Relaxed crystal structures

BaGd2O4 (Pnma), relaxed in r2SCAN:
{"group": "Pnma", "cell": {"a": 10.499, "b": 3.514, "c": 12.26}, "sites": [["Ba", "4c", 0.2475, 0.25, 0.1484], ["Gd", "4c", 0.0759, 0.25, 0.3887], ["Gd", "4c", 0.0773, 0.25, 0.8898], ["O", "4c", 0.071, 0.25, 0.575], ["O", "4c", 0.2897, 0.25, 0.836], ["O", "4c", 0.3817, 0.25, 0.5187], ["O", "4c", 0.4826, 0.25, 0.2829]]}

LiGdO2 (Pnma), relaxed in r2SCAN:
{"group": "Pnma", "cell": {"a": 11.358, "b": 3.429, "c": 5.306}, "sites": [["Li", "4c", 0.0646, 0.25, 0.096], ["Gd", "4c", 0.3595, 0.25, 0.045], ["O", "4c", 0.0269, 0.25, 0.7448], ["O", "4c", 0.2019, 0.25, 0.2994]]}

KNaGdNbO5 (P4/nmm), relaxed in r2SCAN:
{"group": "P4/nmm", "origin": 2, "cell": {"a": 5.659, "c": 8.219}, "sites": [["K", "2a", 0.75, 0.25, 0], ["Na", "2c", 0.25, 0.25, 0.2415], ["Gd", "2b", 0.75, 0.25, 0.5], ["Nb", "2c", 0.25, 0.25, 0.74], ["O", "2c", 0.25, 0.25, 0.9643], ["O", "8j", 0.0179, 0.0179, 0.6675]]}

Gd3AuO6 (P-1), relaxed in r2SCAN:
{"group": "P-1", "cell": {"a": 3.665, "b": 5.588, "c": 7.062, "alpha": 90.45, "beta": 102.84, "gamma": 91.15}, "sites": [["Gd", "1a", 0, 0, 0], ["Gd", "2i", 0.3898, 0.4708, 0.7346], ["Au", "1b", 0, 0, 0.5], ["O", "2i", 0.1277, 0.7955, 0.2918], ["O", "2i", 0.1587, 0.3059, 0.3876], ["O", "2i", 0.4811, 0.7438, 0.9759]]}

NaGdGeO4 (Pnma), relaxed in r2SCAN:
{"group": "Pnma", "cell": {"a": 11.53, "b": 6.533, "c": 5.291}, "sites": [["Na", "4a", 0, 0, 0], ["Gd", "4c", 0.2218, 0.25, 0.4998], ["Ge", "4c", 0.4047, 0.25, 0.0596], ["O", "4c", 0.0452, 0.25, 0.3179], ["O", "4c", 0.3922, 0.25, 0.7337], ["O", "8d", 0.1707, 0.5442, 0.7099]]}

NaGdGeO4 (Pnma), relaxed in PBE0:
{"group": "Pnma", "cell": {"a": 11.553, "b": 6.544, "c": 5.303}, "sites": [["Na", "4a", 0, 0, 0], ["Gd", "4c", 0.2217, 0.25, 0.4978], ["Ge", "4c", 0.4039, 0.25, 0.0578], ["O", "4c", 0.0441, 0.25, 0.3218], ["O", "4c", 0.3909, 0.25, 0.7332], ["O", "8d", 0.1714, 0.5451, 0.7071]]}

Gd(SeO3)Cl (Pnma), relaxed in r2SCAN:
{"group": "Pnma", "cell": {"a": 7.345, "b": 7.043, "c": 8.9}, "sites": [["Gd", "4c", 0.1072, 0.25, 0.0389], ["Se", "4c", 0.2122, 0.25, 0.6318], ["Cl", "4c", 0.4416, 0.25, 0.1828], ["O", "4c", 0.2514, 0.25, 0.817], ["O", "8d", 0.1425, 0.5745, 0.0693]]}

GdWO4Cl (C2/m), relaxed in r2SCAN:
{"group": "C2/m", "cell": {"a": 10.356, "b": 7.347, "c": 6.916, "beta": 107.36}, "sites": [["Gd", "4i", 0.2227, 0, 0.1154], ["W", "4i", 0.3632, 0, 0.7338], ["O", "4i", 0.2968, 0, 0.4686], ["O", "4i", 0.4582, 0, 0.1968], ["O", "8j", 0.1987, 0.3114, 0.155], ["Cl", "4i", 0.0106, 0, 0.764]]}

GdCrO3 (Pnma), relaxed in r2SCAN:
{"group": "Pnma", "cell": {"a": 5.53, "b": 7.6, "c": 5.304}, "sites": [["Gd", "4c", 0.061, 0.25, 0.4849], ["Cr", "4a", 0, 0, 0], ["O", "4c", 0.4716, 0.25, 0.5958], ["O", "8d", 0.2021, 0.5497, 0.6987]]}

GdMoO4F (P21/c), relaxed in r2SCAN:
{"group": "P2_1/c", "cell": {"a": 5.257, "b": 12.41, "c": 6.74, "beta": 112.95}, "sites": [["Gd", "4e", 0.1385, 0.0527, 0.2993], ["Mo", "4e", 0.4223, 0.1428, 0.8701], ["O", "4e", 0.1953, 0.0661, 0.9606], ["O", "4e", 0.2665, 0.6535, 0.4106], ["O", "4e", 0.308, 0.2257, 0.2927], ["O", "4e", 0.4939, 0.0695, 0.6658], ["F", "4e", 0.0459, 0.5991, 0.9616]]}
